Relaxed structures: F-43m ZnS(110) on Fm-3m NaCl(100)

3 cells of ZnS(110) on 4 of NaCl(100), with [001] along [001]; the film is strained by +3.4% and −2.5% in the plane and −0.8% along its normal. The learned potential PET-MAD placed the film on the substrate, for up to three pairs of terminations. DFT then relaxed up to 6 Å on each side of the interface, with the rest of the substrate held and the rest of the film rigid, and the same atoms of each slab alone.

The interface (28 Cl, 28 Na, 30 S and 30 Zn atoms), relaxed in r2SCAN+rVV10:
116
Lattice="3.9255 3.9255 0 -7.8509 7.8509 0 0 0 50.4" pbc="T T F"
Cl -1.96 1.96 6.744
Cl -5.885 5.886 6.744
Cl -1.96 5.886 6.744
Cl -5.885 9.811 6.744
Na -3.922 3.924 6.85
Na 0.003 3.925 6.85
Na -7.848 7.85 6.85
Na -3.922 7.85 6.85
Na -1.952 1.968 9.558
Cl -3.923 3.925 9.589
Cl 0.002 3.925 9.589
Na -5.877 5.893 9.558
Na -1.952 5.893 9.558
Cl -7.848 7.85 9.589
Cl -3.923 7.85 9.589
Na -5.877 9.819 9.558
Na 0 0 12.356
Cl -1.963 1.963 12.356
Cl 1.963 1.963 12.356
Na -3.926 3.926 12.356
Na 0 3.926 12.356
Cl -5.888 5.888 12.356
Cl -1.963 5.888 12.356
Na -3.925 7.851 12.356
Cl 0 0 15.132
Na -1.963 1.963 15.132
Na 1.963 1.963 15.132
Cl -3.925 3.925 15.132
Cl 0 3.926 15.132
Na -5.888 5.888 15.132
Na -1.963 5.888 15.132
Cl -3.925 7.851 15.132
Na 0 0 17.907
Cl -1.963 1.963 17.907
Cl 1.963 1.963 17.907
Na -3.926 3.926 17.907
Na 0 3.926 17.907
Cl -5.888 5.888 17.907
Cl -1.963 5.888 17.907
Na -3.925 7.851 17.907
Na -1.961 5.893 20.631
Na -1.956 1.962 20.657
Cl 3.923 3.927 20.673
Cl -0.028 3.96 20.689
Na -5.892 5.897 20.655
Cl -3.894 7.826 20.688
Na 1.961 1.963 20.764
Cl -3.923 3.93 20.778
Cl -1.959 1.979 23.309
Cl -5.877 5.896 23.305
Na 0.016 3.916 23.466
Na -3.939 7.87 23.466
Na 0.002 0.006 23.564
Cl 1.956 1.96 23.571
Na -3.92 3.936 23.835
Cl -1.98 5.883 24.397
S 3.603 3.633 26.505
S 0.944 6.244 26.534
S -1.638 8.823 26.535
Zn -1.302 6.577 26.741
Zn 1.496 4.151 27.071
Zn -3.731 9.375 27.07
Zn 0.601 0.63 28.423
Zn -2.09 3.23 28.437
Zn -4.652 5.79 28.437
S 0.243 2.918 28.499
S -2.359 5.523 28.482
S -4.964 8.123 28.5
S 3.547 3.578 30.343
Zn 1.238 3.885 30.395
S 0.921 6.186 30.369
Zn -1.385 6.497 30.369
S -1.697 8.803 30.37
Zn -3.997 9.12 30.395
Zn 0.576 0.608 32.251
S 0.261 2.91 32.252
Zn -2.041 3.225 32.251
S -2.356 5.527 32.252
Zn -4.658 5.842 32.251
S -4.973 8.143 32.252
S 3.532 3.564 34.135
Zn 1.23 3.879 34.135
S 0.915 6.181 34.135
Zn -1.387 6.496 34.135
S -1.702 8.798 34.135
Zn -4.004 9.113 34.135
Zn 0.576 0.608 36.019
S 0.261 2.91 36.019
Zn -2.041 3.225 36.019
S -2.356 5.527 36.019
Zn -4.658 5.842 36.019
S -4.973 8.143 36.019
S 3.532 3.564 37.903
Zn 1.23 3.879 37.902
S 0.915 6.181 37.903
Zn -1.387 6.496 37.902
S -1.702 8.798 37.903
Zn -4.004 9.113 37.902
Zn 0.584 0.613 39.755
S 0.274 2.92 39.804
Zn -2.033 3.229 39.755
S -2.343 5.536 39.804
Zn -4.65 5.846 39.755
S -4.96 8.153 39.804
S 3.533 3.561 41.647
S 0.916 6.178 41.647
S -1.701 8.795 41.647
Zn 1.227 3.873 41.753
Zn -1.39 6.489 41.753
Zn -4.007 9.106 41.753
Zn 0.846 0.874 43.083
Zn -1.771 3.491 43.083
Zn -4.388 6.108 43.083
S 0.322 2.965 43.665
S -2.295 5.582 43.665
S -4.912 8.199 43.665

The strained slab of F-43m ZnS(110) alone (30 S and 30 Zn atoms), relaxed in r2SCAN+rVV10:
60
Lattice="3.9255 3.9255 0 -7.8509 7.8509 0 0 0 30.24" pbc="T T F"
S 3.598 3.63 6.531
S 0.98 6.247 6.531
S -1.637 8.864 6.531
Zn 1.506 4.157 7.114
Zn -1.111 6.774 7.114
Zn -3.728 9.391 7.114
Zn 0.577 0.612 8.444
Zn -2.04 3.229 8.444
Zn -4.656 5.846 8.444
S 0.266 2.916 8.552
S -2.351 5.534 8.552
S -4.968 8.15 8.552
S 3.55 3.585 10.394
Zn 1.243 3.895 10.441
S 0.934 6.202 10.394
Zn -1.374 6.512 10.442
S -1.683 8.819 10.395
Zn -3.991 9.129 10.441
Zn 0.577 0.615 12.296
S 0.262 2.917 12.296
Zn -2.04 3.232 12.296
S -2.355 5.534 12.296
Zn -4.657 5.849 12.296
S -4.972 8.151 12.296
S 3.533 3.571 14.179
Zn 1.231 3.886 14.179
S 0.916 6.188 14.179
Zn -1.386 6.503 14.179
S -1.701 8.805 14.179
Zn -4.003 9.12 14.179
Zn 0.577 0.615 16.063
S 0.262 2.917 16.063
Zn -2.04 3.232 16.063
S -2.355 5.534 16.063
Zn -4.657 5.849 16.063
S -4.972 8.151 16.063
S 3.533 3.571 17.947
Zn 1.231 3.886 17.946
S 0.916 6.188 17.947
Zn -1.386 6.503 17.946
S -1.701 8.805 17.947
Zn -4.003 9.12 17.946
Zn 0.585 0.62 19.799
S 0.276 2.927 19.848
Zn -2.032 3.237 19.799
S -2.341 5.544 19.848
Zn -4.649 5.854 19.799
S -4.958 8.161 19.848
S 3.534 3.568 21.691
S 0.917 6.185 21.691
S -1.7 8.802 21.691
Zn 1.228 3.88 21.797
Zn -1.389 6.497 21.797
Zn -4.005 9.114 21.797
Zn 0.848 0.881 23.127
Zn -1.769 3.498 23.127
Zn -4.386 6.115 23.127
S 0.324 2.973 23.709
S -2.293 5.59 23.709
S -4.91 8.207 23.709
